Relaxed structures: amorphous Hf71Lu18Zr11 oxynitride with 50% N

A learned potential made each cell by melting and quenching, and DFT then relaxed it at 0 K.

A cell of the glass, with its volume free (Hf27Lu7N29O29Zr4), relaxed in r2SCAN+rVV10:
96
Lattice="10.7863 0 0 0 10.7863 0 0 0 10.7863" pbc="T T T"
Zr 7.866 2.581 0.183
N 8.114 7.284 0.27
O 9.899 2.199 0.444
Zr 3.444 0.512 0.46
O 5.225 6.21 0.476
N 2.993 8.951 0.523
O 5.521 10.088 0.473
N 9.874 9.624 0.747
N 1.65 4.918 1.139
Lu 4.87 8.156 1.262
N 1.456 0.476 1.386
Hf 10.606 3.946 1.42
Lu 3.787 4.438 1.412
Hf 6.96 5.517 1.435
O 8.628 4.381 1.55
Hf 1.188 9.206 1.49
O 0.195 7.339 1.596
N 7.488 1.762 1.92
Lu 9.548 0.572 2.039
Hf 9.015 8.065 1.996
N 4.007 1.192 2.252
Lu 6.044 0.163 2.535
O 7.099 7.139 2.593
N 5.794 4.388 2.677
O 3.539 6.119 2.841
O 7.916 9.703 2.833
O 0.124 2.36 2.893
Hf 1.453 6.301 2.877
Hf 2.153 1.6 3.139
O 10.694 5.001 3.15
O 5.102 8.91 3.218
N 1.859 8.542 3.306
Hf 7.061 2.951 3.684
N 2.926 3.455 3.79
O 9.566 7.369 3.901
N 10.223 10.431 3.951
Hf 4.409 4.744 4.325
Zr 6.323 7.435 4.446
N 6.801 0.934 4.488
Hf 3.541 8.847 4.512
N 8.695 3.594 4.644
Hf 0.208 8.663 4.725
Hf 10.212 2.128 4.854
Hf 8.288 10.213 4.886
Hf 9.807 5.368 4.963
O 1.014 6.451 4.999
O 1.553 1.36 5.109
N 5.81 3.459 5.36
N 4.49 7.27 5.402
O 7.577 6.074 5.477
N 4.264 10.347 5.648
N 6.973 8.784 5.734
N 0.227 3.703 5.837
Hf 5.38 1.411 5.948
Hf 2.253 3.283 5.93
O 9.098 0.922 6.073
O 3.447 4.87 6.055
O 1.785 8.805 6.211
N 9.694 8.822 6.302
Hf 7.058 4.411 6.822
Lu 2.528 6.582 6.792
Lu 2.595 0.091 6.99
N 3.546 2.052 6.99
Hf 8.179 7.602 7.01
O 9.554 5.673 7.062
Zr 5.259 8.733 7.237
O 6.552 1.104 7.504
O 8.352 3.278 7.899
Hf 10.518 3.944 7.879
Hf 0.204 8.748 7.942
Hf 8.646 1.207 8.008
O 5.385 4.066 8.072
N 1.822 4.212 8.096
N 7.106 6.122 8.147
O 10.526 1.985 8.334
N 4.225 7.217 8.324
N 6.931 9.109 8.495
N 4.215 10.062 8.455
O 9.729 10.292 8.67
Hf 3.631 2.964 8.818
N 1.425 7.196 8.76
O 9.377 7.732 8.8
N 1.52 10.046 8.8
Hf 5.362 5.733 9.204
Hf 5.921 0.138 9.317
Hf 2.909 8.627 9.312
Hf 8.641 5.943 9.612
Hf 1.559 5.39 9.808
N 7.84 0.739 9.928
N 10.361 4.784 9.907
Hf 8.474 9.268 9.924
Lu 0.438 0.791 10.004
O 4.924 1.798 10.038
O 2.354 1.865 9.982
O 3.646 4.657 10.034
O 7.079 4.554 10.344

A cell of the glass, with its volume free (Hf27Lu7N29O29Zr4), relaxed in r2SCAN+rVV10:
96
Lattice="11.1236 0 0 0 11.1236 0 0 0 11.1236" pbc="T T T"
N 8.796 2.467 0.025
N 3.197 3.945 0.1
N 0.309 0.072 0.244
Hf 8.483 7.136 0.213
Lu 7.473 0.941 0.625
N 5.995 4.353 0.561
O 7.59 9.522 0.716
Hf 9.843 10.06 0.831
Lu 10.667 2.18 1.131
N 4.397 6.562 1.086
O 3.927 1.048 1.51
O 5.188 9.314 1.723
N 9.169 0.511 2.047
Hf 2.87 4.529 2.106
Zr 5.947 5.494 2.144
N 7.742 6.515 2.064
O 9.683 8.719 2.37
O 6.435 1.46 2.647
Hf 3.727 7.841 2.615
O 1.624 3.107 2.659
O 10.181 3.642 2.768
Lu 7.231 8.576 2.768
Hf 4.958 11.037 2.754
O 4.526 3.968 3.049
N 2.487 6.342 3.248
Lu 8.997 5.209 3.496
N 3.431 9.822 3.552
Hf 8.176 0.491 3.783
N 5.197 7.444 3.942
O 6.855 4.726 3.987
N 6.507 10.243 4.094
Hf 5.928 2.799 4.15
Hf 0.38 3.227 4.275
Lu 10.316 8.586 4.378
Hf 2.238 0.176 4.529
O 4.335 1.279 4.5
O 7.98 2.326 4.537
O 10.375 6.443 4.532
O 7.948 7.746 4.785
O 1.021 9.697 4.823
N 0.556 1.361 5.017
O 1.518 4.572 5.246
Hf 4.64 9.255 5.164
N 9.154 10.4 5.151
Hf 2.786 6.166 5.253
Hf 6.377 6.372 5.383
O 9.841 3.964 5.5
O 4.556 5.256 5.835
Hf 7.6 9.353 6.099
N 6.078 2.545 6.251
N 3.053 10.77 6.261
Hf 10.578 0.271 6.433
Hf 10.886 5.587 6.39
Hf 8.225 3.074 6.544
N 3.646 7.972 6.456
Hf 4.741 0.922 6.585
O 7.251 4.96 6.587
N 1.286 7.023 6.6
Hf 1.819 9.1 6.707
N 5.735 10.194 6.695
O 10.919 9.419 6.99
N 6.535 7.528 7.06
O 9.031 1.291 7.197
Hf 5.011 4.018 7.396
O 3.844 2.339 7.707
N 9.633 6.459 7.782
N 0.835 4.685 7.937
O 8.586 9.243 7.875
Hf 5.036 8.481 8.028
N 0.403 0.891 8.307
Zr 7.636 6.112 8.405
N 8.866 3.564 8.489
Zr 2.063 6.355 8.485
O 3.421 4.778 8.587
Hf 10.488 8.171 8.592
Lu 1.869 2.924 8.798
O 1.57 9.065 8.78
N 6.065 4.715 8.976
Hf 9.751 1.788 9.278
Hf 10.462 4.815 9.427
O 3.987 7.235 9.444
N 5.621 9.829 9.461
Hf 7.667 9.564 9.62
O 0.521 6.669 9.702
Hf 1.383 10.956 9.716
O 2.86 1.143 9.916
N 6.975 7.478 9.994
O 8.714 0.097 10.114
N 0.117 3.082 10.194
Hf 7.434 3.73 10.346
O 6.086 1.929 10.387
Hf 4.575 5.305 10.42
N 8.722 5.439 10.404
N 9.657 8.606 10.377
Lu 5.24 8.363 10.984
Zr 4.203 2.108 11.051

A cell of the glass, with its volume free (Hf28Lu7N31O30Zr5), relaxed in r2SCAN+rVV10:
101
Lattice="10.9596 0 0 0 10.9596 0 0 0 10.9596" pbc="T T T"
N 6.714 0.314 0.169
Hf 7.348 5.669 0.331
N 3.921 10.699 0.258
Lu 10.399 6.558 0.426
N 2.902 2.544 0.598
N 1.209 7.844 0.733
Hf 10.514 0.543 0.83
Hf 4.261 4.082 0.813
Hf 7.067 2.553 0.949
Zr 2.1 9.662 0.87
N 0.323 2.437 1.152
Hf 5.114 7.781 1.413
Lu 7.967 9.282 1.395
N 0.796 5.037 1.464
N 6.22 4.228 1.646
N 8.927 5.388 1.639
Hf 5.242 0.241 1.713
O 8.798 2.391 1.946
O 4.18 5.977 1.869
Zr 2.137 6.567 1.934
O 9.651 7.941 2.035
Hf 2.01 1.876 2.276
O 6.642 6.726 2.287
O 3.395 8.475 2.348
N 0.958 10.783 2.343
Zr 10.273 3.861 2.411
O 9.226 10.773 2.365
O 5.862 9.447 2.458
N 6.218 1.619 2.797
N 3.775 3.483 2.981
O 3.617 0.568 3.096
Hf 8.496 6.623 3.311
Hf 5.456 4.973 3.441
Hf 10.34 9.432 3.553
Lu 8.14 1.147 3.668
N 0.742 2.958 3.927
O 1.636 6.245 3.89
N 8.324 8.657 3.984
Lu 4.269 9.49 4.184
Hf 4.639 1.906 4.408
Zr 2.417 4.263 4.364
O 9.498 5.126 4.378
O 6.933 5.887 4.673
O 5.963 3.465 4.841
O 4.039 5.678 4.819
O 0.106 8.153 5.011
N 8.815 2.641 5.108
O 2.694 8.699 5.245
N 10.107 10.707 5.209
Lu 1.153 1.042 5.371
O 5.627 8.345 5.529
N 2.961 2.547 5.556
N 4.564 0.157 5.699
O 7.353 0.171 5.712
Hf 7.727 4.299 5.694
Hf 7.46 9.083 5.703
Hf 10.649 3.83 5.76
Hf 1.699 6.997 5.805
N 1.457 4.892 6.326
Lu 5.216 6.389 6.448
Hf 9.014 1.193 6.553
Hf 10.472 9.214 6.741
N 10.922 2.104 6.9
N 8.708 8.092 7.101
Lu 3.22 9.552 7.138
N 9.285 4.626 7.183
O 1.308 10.53 7.169
O 6.592 4.854 7.268
Hf 5.707 0.662 7.358
Hf 2.836 3.418 7.392
O 3.228 7.317 7.45
O 0.556 7.598 7.497
N 4.64 2.316 8.046
O 4.131 4.898 7.953
O 9.717 10.716 8.024
N 7.639 1.966 8.064
Zr 10.097 6.209 8.18
O 5.658 7.344 8.413
N 6.896 10.017 8.479
N 4.266 10.713 8.565
Hf 0.562 0.83 8.707
Hf 5.96 3.71 8.807
Hf 7.483 7.994 8.879
N 1.942 2.401 8.973
Hf 9.231 3.408 8.996
Hf 3.904 6.464 9.282
Hf 8.128 0.293 9.524
N 10.769 4.758 9.574
N 8.777 6.663 9.769
Hf 3.628 1.433 9.851
O 9.905 1.642 9.851
Hf 5.297 9.708 9.986
N 7.701 3.829 10.23
O 5.419 5.323 10.222
N 1.089 10.86 10.436
O 5.248 2.627 10.603
O 2.845 5.195 10.555
O 3.981 8.047 10.578
Hf 1.252 3.758 10.735
O 9.219 10.091 10.764
N 6.627 8.133 10.913

A cell of the glass, with its volume free (Hf27Lu7N29O29Zr4), relaxed in r2SCAN+rVV10:
96
Lattice="10.9185 0 0 0 10.9185 0 0 0 10.9185" pbc="T T T"
O 6.339 2.796 0.06
N 10.535 5.834 0.252
O 8.924 3.212 0.49
N 5.051 10.716 0.507
N 7.765 5.721 0.723
Hf 1.472 4.823 0.814
O 10.181 8.613 0.81
N 7.329 8.593 0.879
O 0.663 1.191 0.954
Hf 4.692 3.816 1.01
Hf 3.729 9.085 1.1
N 1.746 9.313 1.153
Hf 8.633 9.953 1.662
Hf 7.525 2.421 1.805
Hf 9.402 4.966 1.752
Lu 6.142 6.794 1.782
O 4.07 7.328 1.841
O 1.494 6.621 1.89
N 2.894 3.875 2.083
O 0.177 3.632 2.218
Hf 1.747 2.091 2.326
Hf 5.354 0.439 2.394
N 7.461 0.511 2.453
N 5.596 2.538 2.454
O 5.192 5.025 2.821
Lu 0.543 8.385 2.947
O 4.872 9.508 3.05
O 9.756 6.475 3.119
N 3.392 1.177 3.182
N 8.373 3.693 3.208
Lu 3.081 6.015 3.32
O 9.664 9.606 3.407
N 6.788 7.106 3.917
O 0.833 1.531 3.989
Hf 4.317 3.089 3.982
Hf 10.112 2.774 4.164
O 1.932 9.53 4.223
Hf 7.067 5.044 4.251
Hf 5.6 8.546 4.616
N 1.285 6.779 4.773
O 2.977 4.374 4.853
O 4.074 7.29 4.85
Zr 2.65 0.43 5.005
Hf 10.11 6.297 5.054
O 5.737 3.949 5.234
N 10.738 4.261 5.294
Lu 8.818 9.884 5.427
O 4.371 1.732 5.535
Hf 2.482 8.164 5.676
O 6.713 9.906 5.689
N 9.421 1.803 5.849
N 8.318 5.167 5.819
O 3.944 9.917 6.051
N 9.391 7.884 6.215
Hf 1.616 4.756 6.306
O 1.825 1.535 6.548
Lu 5.432 0.464 6.89
Hf 9.271 3.653 6.932
O 1.413 9.572 6.857
Hf 5.036 3.983 7.153
Zr 0.013 1.052 7.255
O 0.659 6.286 7.329
Lu 7.769 6.585 7.432
O 3.265 7.627 7.575
N 9.666 10.264 7.573
O 0.342 3.568 7.652
Hf 10.778 8.483 7.681
N 3.075 4.222 7.81
N 5.779 5.625 8.088
N 5.972 2.547 8.186
Hf 2.975 9.524 8.446
N 3.691 0.581 8.574
O 9.237 2.089 8.627
N 8.898 5.017 8.594
Zr 2.349 2.463 8.824
N 6.524 10.721 8.88
Hf 8.489 0.258 8.952
Hf 0.011 5.272 9.068
Hf 3.968 6.369 9.129
N 0.744 1.004 9.206
O 7.536 7.896 9.213
O 10.285 7.377 9.299
N 1.245 9.073 9.391
Zr 5.184 1.344 9.795
Lu 7.015 4.462 9.754
N 4.238 8.402 9.971
N 2.162 6.049 10.1
Hf 6.17 9.167 10.13
N 0.926 3.602 10.154
Hf 10.414 2.251 10.456
O 3.648 2.664 10.5
Hf 0.465 10.408 10.737
N 9.288 0.096 10.813
O 5.083 5.421 10.766
Hf 8.762 7.284 10.756
Hf 1.029 7.548 10.863

A cell of the glass, with its volume free (Hf27Lu7N29O29Zr4), relaxed in r2SCAN+rVV10:
96
Lattice="10.7814 0 0 0 10.7814 0 0 0 10.7814" pbc="T T T"
Hf 5.688 10.141 0.129
N 6.924 1.081 0.154
O 9.129 7.641 0.21
Hf 4.824 5.023 0.401
Hf 8.955 1.399 0.723
Hf 1.587 3.051 0.681
Hf 10.661 6.452 1.044
Hf 2.951 7.684 1.003
N 6.513 8.518 1.047
O 2.913 1.841 1.45
O 0.016 2.006 1.352
Hf 7.735 4.551 1.375
O 1.345 9.386 1.4
Hf 3.014 10.591 1.722
O 4.999 0.202 1.904
N 5.849 3.779 1.938
O 9.707 4.928 2.047
N 4.236 6.2 2.031
Lu 8.458 8.883 2.095
N 1.518 6.729 2.169
O 8.378 2.752 2.332
O 8.195 0.209 2.393
Lu 6.392 1.661 2.42
N 1.57 3.827 2.64
O 9.837 7.396 2.737
Hf 5.564 7.756 2.785
N 7.248 6.072 2.882
N 3.687 8.854 2.957
Zr 10.261 3.188 3.254
Zr 2.681 5.519 3.349
O 2.136 0.401 3.55
Lu 0.832 8.205 3.739
Hf 2.707 2.434 3.83
Hf 5.774 4.879 3.765
N 6.953 8.891 3.95
O 9.973 9.713 4.005
Hf 8.928 6.184 4.173
O 9.5 1.542 4.505
O 4.276 1.214 4.597
N 3.932 3.986 4.579
Hf 8.154 10.507 4.645
N 4.979 6.661 4.746
Hf 3.634 9.953 4.742
N 9.758 4.407 4.815
Lu 0.51 0.338 4.993
N 2.028 6.192 5.19
N 1.325 2.475 5.317
N 6.756 3.953 5.33
N 1.838 9.336 5.44
N 6.87 1.112 5.52
N 10.417 7.184 5.494
Hf 6.232 8.005 5.742
Hf 5.286 2.498 5.844
N 7.769 6.58 5.874
Lu 8.547 2.769 6.051
Hf 0.499 5.073 6.152
Hf 3.749 5.661 6.269
N 4.865 9.458 6.404
N 8.122 9.469 6.654
Hf 1.349 8.083 6.945
O 10.746 0.634 7.125
Hf 6.734 5.281 7.088
Hf 9.201 7.501 7.065
O 4.915 4.194 7.253
Hf 6.241 10.693 7.343
Hf 1.079 2.381 7.42
O 5.42 6.801 7.443
N 10.248 3.476 7.489
N 2.293 4.235 7.542
O 2.841 6.899 7.688
N 5.035 1.596 7.788
N 0.121 6.132 7.934
O 7.721 3.809 7.982
O 7.883 1.161 8.116
O 10.474 8.817 8.16
Zr 9.316 10.534 8.157
O 2.233 9.328 8.265
O 8.204 6.299 8.487
Lu 4.176 8.431 8.597
Hf 3.759 3.014 8.672
Hf 9.48 4.609 8.962
N 6.305 9.273 9.073
Hf 1.875 5.707 9.15
O 2.015 2.005 9.258
Hf 6.946 2.459 9.427
O 5.235 3.381 9.944
Lu 1.041 9.529 10.003
O 3.79 6.661 10.126
Zr 7.283 7.489 10.118
O 9.856 10.778 10.164
N 8.61 3.259 10.434
O 2.915 4.271 10.373
O 0.318 4.808 10.414
O 1.255 7.367 10.373
N 6.682 5.67 10.702
N 3.611 9.536 10.723

A cell of the glass, with its volume free (Hf29Lu7N31O32Zr5), relaxed in r2SCAN+rVV10:
104
Lattice="11.0874 0 0 0 11.0874 0 0 0 11.0874" pbc="T T T"
N 5.405 7.411 0.053
N 7.585 9.225 0.136
O 5.512 4.587 0.204
Hf 9.477 5.272 0.287
N 2.36 10.814 0.473
O 10.944 9.061 0.591
O 0.387 5.217 0.845
N 2.499 7.553 0.861
Lu 6.982 0.254 1.137
Hf 4.037 6.12 1.148
O 9.159 1.12 1.211
Hf 7.234 7.499 1.29
O 9.378 7.215 1.44
N 8.407 4.019 1.662
Hf 2.854 9.34 1.822
Lu 3.499 1.544 1.891
O 5.693 2.073 1.944
Hf 6.408 3.999 1.974
O 1.496 2.833 2.126
O 5.964 6.025 2.409
Hf 10.895 8.217 2.533
Hf 9.411 2.503 2.645
O 4.149 10.738 2.6
Hf 1.287 4.959 2.655
N 3.236 5.494 2.987
N 7.14 8.29 3.096
O 6.97 0.002 3.339
N 1.477 9.329 3.377
O 4.064 8.197 3.484
O 10.652 3.828 3.55
N 0.354 6.543 3.651
O 9.858 9.216 3.877
O 8.1 2.243 4
O 5.716 3.807 3.977
O 10.847 0.996 4.072
Hf 5.76 7.313 4.141
N 3.372 2.065 4.154
Lu 5.9 1.618 4.326
Hf 1.303 2.289 4.308
Hf 7.898 9.689 4.343
Hf 3.814 4.217 4.523
Lu 2.236 7.435 4.647
Lu 3.626 10.227 4.57
O 1.636 4.255 4.694
Hf 10.262 5.343 5.023
Hf 0.017 10.335 5.157
O 8.709 6.439 5.347
N 6.745 8.632 5.713
O 2.029 10.924 5.775
N 8.987 10.854 5.8
Hf 8.731 1.875 5.95
O 2.965 5.877 5.945
N 5.712 6.023 5.889
N 4.933 0.23 5.986
O 9.461 3.733 6.044
O 0.854 8.442 6.242
N 3.714 8.568 6.26
N 6.864 2.327 6.449
N 1.259 2.37 6.387
N 3.9 3.535 6.511
Zr 3.447 1.539 6.784
Zr 5.941 4.212 6.819
Hf 1.844 4.355 6.934
Hf 7.558 7.136 6.888
N 11.048 5.446 6.992
Hf 5.422 9.609 7.034
O 11.084 10.712 7.269
Hf 4.158 6.762 7.393
Hf 2.221 9.638 7.539
Hf 9.094 10.249 7.793
O 7.74 5.125 7.942
Hf 0.002 7.331 7.881
N 9.172 8.205 7.954
Hf 0.545 1.59 8.1
N 9.364 1.846 8.08
Hf 9.562 4.249 8.08
N 6.004 7.63 8.345
O 7.02 10.348 8.294
Lu 6.596 1.342 8.41
O 2.315 6.563 8.443
N 4.953 5.033 8.476
N 2.092 0.36 8.582
N 4.549 1.847 8.65
N 4.142 9.742 8.747
N 1.751 3.422 8.79
O 1.084 8.811 9.07
Zr 3.765 3.675 9.53
Hf 6.236 6.007 9.795
N 10.656 6.604 9.778
O 9.702 10.484 9.751
Hf 3.701 0.396 9.922
Hf 5.824 9.081 10.009
N 9.874 3.68 10.091
O 0.269 1.369 10.309
Hf 9.283 1.706 10.279
O 7.309 1.556 10.387
Hf 1.593 6.548 10.438
Zr 9.354 8.313 10.424
Zr 0.759 10.421 10.415
N 8.04 6.445 10.561
O 3.24 2.247 10.976
Lu 1.154 3.274 10.988
N 2.822 4.99 10.99
O 5.251 10.771 11.052
